Relaxed structures: amorphous Ni44Au31P25

A learned potential made each cell by melting and quenching, and DFT then relaxed it at 0 K.

A cell of the glass, with its volume free (31 Au, 44 Ni and 25 P atoms), relaxed in r2SCAN:
100
Lattice="11.1667 0 0 0 11.1667 0 0 0 11.1667" pbc="T T T"
P 9.564 1.836 0.25
Ni 0.767 2.14 0.214
Au 3.513 8.804 0.199
Ni 0.853 4.71 0.27
P 9.88 5.016 0.253
Au 1.15 7.285 0.344
Ni 5.674 1.013 0.458
Ni 5.078 3.529 0.62
P 3.597 1.843 0.722
Ni 3.269 5.741 0.774
Au 8.605 7.562 0.805
Au 6.435 9.345 0.936
Ni 8.259 0.217 1.143
Ni 7.636 2.76 1.059
Au 10.904 9.381 1.45
Au 1.988 11.158 1.51
Ni 2.582 3.476 1.636
Au 6.709 5.312 1.617
Ni 10.232 3.334 1.712
Ni 10.647 0.81 1.988
Ni 9.252 5.512 2.284
Au 4.867 7.405 2.323
P 6.7 1.276 2.447
P 1 2.293 2.494
Au 4.439 10.345 2.569
Ni 4.569 1.92 2.663
Au 1.617 5.659 2.71
Au 2.137 8.6 2.827
P 9.357 10.565 2.951
Au 4.352 4.666 3.1
P 8.426 7.329 3.212
Ni 7.201 10.467 3.244
Ni 6.788 3.235 3.37
P 8.874 3.709 3.445
Au 10.828 7.462 3.524
Ni 10.626 2.436 4.025
Ni 2.278 3.289 4.089
Ni 7.654 5.525 4.21
Ni 1.637 0.776 4.279
Ni 6.693 7.931 4.342
Ni 9.005 9.061 4.477
Ni 5.936 1.013 4.567
P 5.502 6.075 4.662
Ni 10.162 0.173 4.796
P 3.833 1.835 4.751
Au 10.965 4.882 4.752
P 2.015 9.761 4.987
P 6.021 9.95 4.963
Au 4.142 8.202 5.105
Ni 3.879 10.845 5.086
Au 1.722 6.868 5.337
Au 8.295 2.14 5.472
Au 6.114 3.902 5.798
P 0.289 1.638 5.868
P 1.896 4.417 5.963
Ni 7.917 10.755 5.956
Ni 2.365 2.208 6.372
P 9.906 9.859 6.367
Au 8.955 5.195 6.578
Ni 0.745 10.751 6.558
Ni 4.888 1.825 6.699
Au 3.963 5.739 6.715
Au 10.277 7.575 6.723
Au 7.483 8.287 6.883
Ni 5.648 10.61 6.958
Ni 0.128 3.396 7.23
Au 1.709 8.451 7.64
Au 3.174 10.864 7.648
Au 6.533 5.777 7.715
P 7.317 0.541 7.77
Au 4.619 8.393 7.935
Ni 7.168 2.689 7.975
P 9.226 3.285 7.983
Ni 2.368 4.15 8.081
Ni 9.083 10.431 8.348
P 3.588 2.146 8.366
P 11.135 0.085 8.606
Ni 4.957 3.769 8.628
Au 0.361 5.938 8.614
Ni 1.513 1.658 8.704
Ni 5.549 1.049 9.064
Ni 6.738 9.814 9.136
Ni 10.384 2.042 9.321
Au 2.945 6.687 9.329
P 6.564 7.571 9.294
Au 8.759 6.132 9.492
P 0.843 3.597 9.601
Au 10.381 8.327 9.64
Ni 7.958 1.023 9.902
Au 1.441 9.973 10.046
Ni 3.33 0.641 10.136
Ni 8.644 3.555 10.091
P 6.504 2.762 10.225
Ni 6.564 4.936 10.239
Ni 2.971 3.292 10.326
P 4.396 5.053 10.323
P 5.012 10.441 10.342
P 8.427 9.748 10.577
Ni 10.19 11.024 10.626
Ni 5.327 6.966 10.941

A cell of the glass, with its volume free (31 Au, 44 Ni and 25 P atoms), relaxed in r2SCAN:
100
Lattice="11.1539 0 0 0 11.1539 0 0 0 11.1539" pbc="T T T"
Ni 7.036 0.857 0.025
P 5.33 9.027 0.14
Ni 6.417 7.021 0.179
Au 10.881 0.855 0.376
Au 10.386 6.586 0.532
P 8.44 8.239 0.487
Ni 10.533 9.289 0.458
Au 1.485 5.002 0.688
Au 2.529 11.111 0.775
Au 9.997 3.573 0.872
Au 3.959 6.201 1.073
Ni 6.8 2.978 1.248
P 6.574 5.146 1.358
Au 8.623 10.639 1.603
Au 1.423 7.954 1.805
Ni 6.728 8.793 1.875
Au 4.29 1.752 1.952
Ni 8.136 6.683 2.054
P 6.608 0.937 2.167
Au 4.071 9.4 2.314
Au 1.603 2.484 2.363
P 9.728 5.25 2.678
Au 0.712 10.533 2.836
Au 10.125 1.598 2.868
Au 9.915 8.522 2.947
Ni 5.796 6.347 2.988
Ni 7.726 4.375 3.164
Au 3.601 4.169 3.38
Au 0.912 5.136 3.379
Au 3.23 6.877 3.682
P 7.302 7.847 3.781
Ni 7.908 0.482 3.92
Ni 2.76 0.67 3.883
Ni 6.192 2.485 3.9
Ni 5.434 11.102 3.946
P 8.479 2.594 4.336
P 5.782 4.704 4.411
Ni 8.972 6.554 4.444
Ni 5.274 8.366 4.465
Au 0.742 7.77 4.619
Ni 9.903 4.259 4.746
P 3.611 9.858 4.712
P 4.419 1.57 5.088
Au 9.978 10.285 5.074
P 0.997 0.521 5.234
Ni 10.372 1.848 5.451
Ni 6.629 6.505 5.513
Ni 2.724 2.9 5.575
P 0.653 3.655 5.632
P 6.915 10.634 5.602
Ni 7.516 4.16 5.66
Ni 8.002 8.729 5.662
Ni 2.145 5.373 5.777
Ni 2.987 8.141 5.984
Ni 5.198 3.359 6.112
Ni 3.009 0.301 6.244
Ni 7.719 1.629 6.166
P 9.089 5.666 6.392
P 4.956 7.471 6.533
Ni 5.075 9.732 6.463
Ni 10.28 7.496 6.642
Au 1.016 9.721 6.821
P 1.264 6.917 7.095
P 3.486 4.278 7.174
Ni 11.087 5.057 7.157
Ni 8.408 10.654 7.245
Ni 9.103 3.478 7.384
Au 5.465 1 7.473
Ni 0.37 2.491 7.495
P 9.657 1.301 7.589
P 6.862 3.273 7.648
Ni 7.497 5.434 7.823
Ni 3.468 6.387 7.764
Ni 6.632 7.966 7.757
P 8.724 8.562 7.754
Au 2.864 2.007 8.169
Ni 5.266 4.533 8.461
Au 3.443 10.313 8.554
Ni 7.757 1.595 8.752
Ni 2.04 8.203 8.76
Au 0.664 0.24 9.012
P 0.57 3.929 9.096
Au 10.624 8.287 9.184
Ni 2.807 4.502 9.296
Ni 0.904 6.064 9.322
P 6.206 6.393 9.263
Au 6.226 10.201 9.34
Ni 4.712 7.942 9.362
Au 9.507 5.13 9.517
Ni 10.041 2.461 9.55
Ni 8.188 7.422 9.595
Au 8.948 10.627 9.858
P 2.945 6.623 9.995
Au 4.598 1.168 10.254
Ni 7.055 4.688 10.433
P 1.25 9.493 10.45
P 8.057 2.716 10.596
Au 1.966 2.44 10.754
Au 4.566 3.753 11.062
Ni 3.141 8.608 11.08

A cell of the glass, with its volume free (31 Au, 44 Ni and 25 P atoms), relaxed in r2SCAN:
100
Lattice="11.1627 0 0 0 11.1627 0 0 0 11.1627" pbc="T T T"
P 7.445 6.138 0.035
Au 10.101 5.904 0.131
Au 0.809 9.587 0.236
P 4.424 4.768 0.565
Au 10.318 0.508 0.728
Ni 2.282 0.814 0.656
Ni 2.67 3.448 0.687
Ni 7.582 8.236 0.775
Ni 6.622 4.266 0.941
Ni 2.388 5.903 0.88
Au 7.192 1.663 1.188
Au 9.45 3.234 1.235
Au 3.56 9.61 1.287
Ni 4.701 0.831 1.54
P 8.889 9.987 1.607
Ni 6.61 10.262 1.778
Au 10.13 8.04 1.877
Ni 0.892 2.28 2.121
P 3.084 2.025 2.313
P 1.466 4.457 2.311
Ni 7.041 6.308 2.29
Au 4.317 7.015 2.286
Ni 4.678 3.588 2.47
P 6.295 8.341 2.825
Au 1.19 10.65 2.789
P 7.356 4.187 2.911
Au 9.646 5.511 2.949
Au 1.136 6.731 3.001
Ni 8.617 0.379 3.134
P 6.171 0.692 3.323
P 10.432 1.789 3.412
Ni 4.688 10.251 3.583
Ni 2.567 3.512 3.978
Ni 0.114 3.795 3.993
Ni 8.833 3.094 4.148
Ni 4.2 1.533 4.16
Ni 6.424 2.753 4.257
Au 8.228 7.529 4.346
Au 2.732 8.605 4.291
Ni 7.113 9.871 4.301
Au 11.025 8.635 4.493
P 2.79 11.035 4.644
Au 3.478 6.018 4.743
Ni 1.16 1.433 4.773
Ni 5.394 8.088 4.838
P 9.227 10.115 4.751
P 4.552 3.757 4.908
Au 6.277 5.577 4.884
Ni 9.746 0.979 5.283
Ni 6.201 0.642 5.552
Au 8.965 5.278 5.727
Au 0.546 5.992 5.712
P 1.189 3.63 5.938
P 7.904 2.107 5.988
Ni 4.279 10.186 6.13
Ni 3.136 2.712 6.347
Ni 10.261 3.214 6.338
P 6.292 9.441 6.355
Ni 8.128 10.562 6.624
P 0.231 0.803 6.716
Ni 2.273 0.176 6.847
Au 9.483 7.912 6.826
P 4.624 1.245 6.889
Au 1.279 8.356 6.856
Au 2.663 5.161 7.409
Au 5.361 3.887 7.487
Au 7.065 6.403 7.512
Ni 5.003 8.214 7.591
Ni 9.494 1.353 7.679
Ni 8.022 3.514 7.706
Ni 6.705 1.363 7.886
Ni 0.824 2.509 7.923
P 3.173 9.401 7.881
Au 10.582 10.083 8.267
Au 9.757 5.601 8.414
P 4.741 6.3 8.591
Ni 6.666 9.827 8.647
Ni 4.342 11.131 8.574
P 10.011 3.209 8.799
Ni 2.832 7.371 8.76
P 8.349 11.124 8.812
Au 3.051 2.94 9.172
Au 1.596 0.215 9.37
P 6.723 2.915 9.537
Au 0.29 7.623 9.457
Au 8.771 8.188 9.489
Ni 5.915 4.982 9.867
Au 1.27 5.07 9.851
Ni 6.315 7.519 9.854
Ni 4.174 9.048 9.921
Ni 8.616 1.802 10.003
Ni 6.088 0.649 10.216
Ni 8.354 4.269 10.228
P 3.937 0.991 10.47
Au 0.414 2.547 10.624
Ni 4.257 6.663 10.748
P 6.065 9.524 10.825
Ni 8.083 10.454 10.815
Ni 5.037 2.812 10.938
P 2.435 7.846 10.951

A cell of the glass, with its volume free (31 Au, 44 Ni and 25 P atoms), relaxed in r2SCAN:
100
Lattice="11.1592 0 0 0 11.1592 0 0 0 11.1592" pbc="T T T"
Au 1.688 9.422 0.026
Ni 0.505 2.259 0.136
Au 4.201 4.109 0.206
Ni 5.984 10.674 0.212
Au 0.22 7.058 0.426
Au 10.424 4.504 0.536
Ni 8.533 10.62 0.493
Au 6.987 8.28 0.736
P 2.588 2.096 0.864
Au 6.562 5.434 1.126
Au 2.769 6.374 1.094
Ni 6.356 2.772 1.196
Au 4.262 8.753 1.268
Au 10.552 9.524 1.74
P 5.497 0.827 1.917
Au 1.342 0.352 2.017
P 8.384 2.978 1.957
Ni 9.843 1.09 2.142
Au 1.762 3.91 2.347
Au 9.016 7.178 2.259
Ni 4.028 2.331 2.461
Ni 6.375 10.057 2.606
P 8.549 10.443 2.702
Au 1.72 8.652 2.785
Ni 7.401 1.204 2.907
Ni 10.276 3.553 2.908
Au 4.289 5.17 2.986
Ni 8.101 4.858 3.111
Au 0.184 6.018 3.052
Ni 6.588 7.274 3.197
Au 3.717 10.769 3.326
Ni 6.083 3.243 3.708
P 10.951 1.748 4.006
Au 4.049 7.968 4.037
Ni 2.027 1.899 4.161
P 6.382 5.426 4.318
Ni 8.445 8.868 4.252
Ni 9.298 0.308 4.489
P 6.246 8.986 4.511
P 4.123 2.58 4.696
Ni 5.985 0.067 4.806
P 9.449 4.483 4.814
P 0.723 7.761 4.842
P 7.429 1.875 4.97
Au 2.306 5.927 4.974
Ni 0.307 3.698 5.061
Ni 8.321 6.373 5.151
Ni 4.807 4.553 5.587
Ni 5.988 7.115 5.686
Au 2.018 9.573 5.724
Ni 3.617 0.694 5.818
Ni 9.387 2.411 5.828
Ni 7.358 3.979 5.77
Ni 10.793 6.081 5.775
P 1.449 0.79 5.896
P 8.951 9.96 6.037
Ni 5.609 2.161 6.372
Au 2.534 3.626 6.405
Ni 10.545 8.524 6.455
Ni 6.819 9.386 6.565
Ni 10.739 11.151 6.603
Ni 7.681 0.619 6.766
Au 3.619 7.367 6.903
P 5.458 11.15 6.905
P 9.073 7.024 7.105
Ni 0.44 2.226 7.25
Ni 9.305 4.758 7.161
P 0.344 4.468 7.273
P 5.884 4.095 7.507
Ni 7.154 5.914 7.667
P 5.858 7.689 7.805
P 9.513 1.432 7.854
Au 3.506 10.143 8.031
Ni 7.641 2.796 8.144
Ni 9.099 10.232 8.179
Au 3.639 1.965 8.392
Au 0.087 6.729 8.448
Au 0.855 9.614 8.47
Au 3.841 4.857 8.553
Ni 7.847 8.096 8.664
Ni 5.738 0.416 9.026
Ni 10.331 3.349 9.028
P 8.494 4.667 9.177
P 1.324 2.306 9.263
Ni 10.909 0.697 9.367
Au 2.517 7.344 9.459
Ni 5.514 9.048 9.462
Ni 8.207 0.88 9.617
Ni 6.359 4.343 9.676
P 7.487 9.99 9.772
Au 1.515 4.695 10.042
Au 9.999 8.863 10.131
P 6.47 2.202 10.156
Ni 2.303 0.637 10.339
Au 5.036 6.681 10.359
P 4.034 10.476 10.433
Au 8.645 6.457 10.681
Ni 8.403 3.08 10.841
P 9.714 1.298 11.136
Ni 4.54 1.508 11.065

A cell of the glass, with its volume free (31 Au, 44 Ni and 25 P atoms), relaxed in r2SCAN:
100
Lattice="11.1993 0 0 0 11.1993 0 0 0 11.1993" pbc="T T T"
Ni 8.08 1.013 0.277
Au 8.754 5.127 0.251
Ni 5.135 1.057 0.649
Ni 2.545 0.622 0.802
Au 1.43 8.264 0.8
Ni 5.747 9.783 0.869
Ni 0.304 4.093 1.067
Ni 0.382 10.854 1.094
P 0.48 1.888 1.275
Ni 8.06 7.51 1.313
Au 4.21 7.757 1.268
Ni 9.528 2.724 1.377
Au 6.258 5.63 1.426
Au 2.372 5.682 1.392
P 10.227 7.197 1.51
Ni 9.722 9.336 1.667
P 4.081 10.74 1.884
P 7.577 9.612 2.116
Au 2.582 2.878 2.24
Au 6.287 2.916 2.248
P 8.231 1.421 2.588
Ni 6.328 0.265 2.714
P 10.157 4.332 2.819
Ni 2.219 9.843 2.837
Ni 0.967 0.91 3.204
Au 4.37 4.599 3.182
Ni 0.234 8.094 3.231
P 10.993 10.266 3.195
Ni 9.522 6.359 3.36
Ni 2.65 7.342 3.419
Ni 0.669 5.634 3.479
Ni 8.832 10.742 3.547
Ni 3.612 0.876 3.591
Ni 4.729 9.771 3.706
Ni 8.834 3.055 3.883
Au 5.218 7.164 3.933
Au 7.335 5.207 4
Au 7.729 8.156 3.959
Au 0.567 3.252 4.398
P 2.557 5.396 4.481
P 5.393 0.507 4.794
Ni 7.489 1.146 4.803
P 2.998 8.967 4.779
P 10.912 6.855 5.022
Ni 1.051 10.287 5.064
P 1.904 1.204 5.16
Au 5.773 3.216 5.18
Au 10.132 1.111 5.277
Au 9.746 9.445 5.701
Ni 3.358 6.86 5.84
Ni 3.803 1.605 6.043
Au 6.958 9.758 6.017
Ni 4.349 10.319 6.103
Ni 1.022 5.365 6.195
Au 8.62 6.831 6.17
Au 5.921 5.847 6.383
Au 8.458 4.076 6.498
Au 3.276 4.089 6.625
P 8.228 1.639 6.827
Ni 0.933 2.532 6.822
Ni 6.093 1.091 6.872
Ni 2.398 8.954 6.856
Ni 0.092 7.633 7.008
Ni 1.907 0.229 7.2
P 0.412 9.783 7.271
Au 4.965 8.152 7.441
P 10.782 4.187 7.501
P 2.12 6.909 7.598
P 4.128 0.32 7.897
Au 5.671 3.593 7.965
Au 8.788 10.658 8.116
Ni 9.928 2.197 8.159
Ni 2.946 2.102 8.517
Au 7.481 8.21 8.486
Ni 6.035 10.42 8.491
Ni 0.62 5.797 8.669
Au 9.125 5.96 8.724
P 0.808 1.598 8.777
Ni 7.602 1.597 8.974
Ni 1.28 8.565 9.088
Ni 0.057 10.761 9.206
Ni 5.255 1.469 9.342
Au 5.88 6.088 9.324
Au 3.712 9.576 9.408
Au 9.976 8.404 9.627
Ni 10.606 3.94 9.79
Au 3.14 6.904 9.887
Au 3.823 4.288 10.234
P 8.817 2.794 10.311
P 6.464 11.193 10.43
P 1.378 4.866 10.472
Ni 10.552 1.443 10.602
P 3.6 1.915 10.606
Ni 1.578 2.677 10.631
Au 6.468 3.545 10.647
P 1.734 10.18 10.622
Ni 10.996 6.344 10.92
Ni 7.88 9.571 10.981
P 9.785 10.613 10.991
P 6.326 7.732 11.133

A cell of the glass, with its volume free (31 Au, 44 Ni and 25 P atoms), relaxed in r2SCAN:
100
Lattice="11.2171 0 0 0 11.2171 0 0 0 11.2171" pbc="T T T"
Ni 3.004 0.596 0.071
Au 10.255 7.407 0.245
Ni 1.469 2.667 0.293
Au 1.864 7.166 0.264
Ni 4.23 8.312 0.598
P 0.778 0.628 0.74
P 5.79 9.745 0.673
Ni 10.689 10.059 0.677
Au 7.857 4.742 0.851
Au 7.9 1.556 1
Au 8.138 9.791 1.043
Ni 5.312 0.663 1.065
Ni 5.681 3.185 1.216
P 3.28 3.211 1.271
Ni 2.012 10.123 1.507
P 4.855 6.44 1.61
Au 10.157 3.293 1.688
Au 1.305 4.885 1.836
Ni 6.408 7.928 1.907
Ni 10.534 0.774 2.385
Ni 1.87 1.459 2.447
P 3.63 0.073 2.47
Au 0.458 8.334 2.523
Au 9.886 5.882 2.551
Ni 4.101 4.674 2.664
P 9.865 9.877 2.752
Ni 4.198 2.106 2.894
Au 2.836 6.929 2.93
Ni 5.472 10.142 2.889
Ni 6.393 5.631 3.006
Ni 6.541 1.443 3.223
P 8.006 7.168 3.194
P 8.731 1.716 3.39
P 5.839 3.507 3.417
Ni 7.907 9.32 3.722
Au 3.108 9.42 3.99
P 0.563 1.205 4.181
Au 0.526 3.632 4.204
Au 5.638 8.049 4.538
Ni 9.747 11.16 4.517
Au 8.971 3.801 4.64
Au 0.554 6.505 4.557
P 6.535 10.97 4.616
Ni 2.63 0.684 4.742
Au 3.259 3.244 4.908
Au 0.599 9.373 5.146
Au 4.376 5.685 5.187
Au 7.522 6.153 5.377
Ni 5.265 1.5 5.55
Ni 7.829 1.473 5.466
Ni 6.38 3.818 5.453
Au 9.368 8.241 5.637
Ni 4.89 10.12 5.838
Ni 0.307 0.585 6.226
Au 2.751 7.696 6.175
Ni 7.645 10.171 6.308
Au 1.68 4.927 6.448
P 9.372 0.322 6.61
P 3.65 0.483 6.652
Au 10.138 5.749 6.689
Au 10.74 3.101 6.888
Ni 2.206 2.176 6.975
P 6.442 2.474 7.21
Au 5.553 6.68 7.504
Au 7.801 4.494 7.626
P 4.528 8.914 7.691
Au 1.162 9.281 7.815
Ni 9.653 9.618 7.803
Ni 7.775 0.885 7.994
Ni 4.481 1.899 8.072
Au 8.178 7.347 8.106
Ni 5.576 10.84 8.098
P 1.242 0.661 8.211
Ni 3.243 5.731 8.272
Ni 10.316 1.005 8.416
Ni 5.307 4.199 8.445
P 3.012 3.591 8.532
Ni 10.796 7.37 8.636
P 7.51 9.772 8.575
Ni 3.199 10.86 8.732
Ni 1.001 2.667 9.039
P 1.51 6.611 9.156
Ni 3.152 8.154 9.214
Ni 5.826 8.722 9.512
Ni 6.491 2.266 9.61
Au 9.467 5.36 9.71
P 10.637 9.208 9.801
P 8.551 1.593 9.882
Ni 9.044 10.664 9.931
P 4.756 0.809 10.014
Ni 1.895 4.692 10.133
Ni 1.033 10.689 10.079
Au 4.86 6.255 10.293
Ni 6.675 11.037 10.346
Ni 4.077 2.94 10.463
P 11.071 3.824 10.482
P 6.036 4.188 10.544
Ni 10.483 1.702 10.797
Au 7.565 7.246 10.832
P 2.879 9.655 10.765
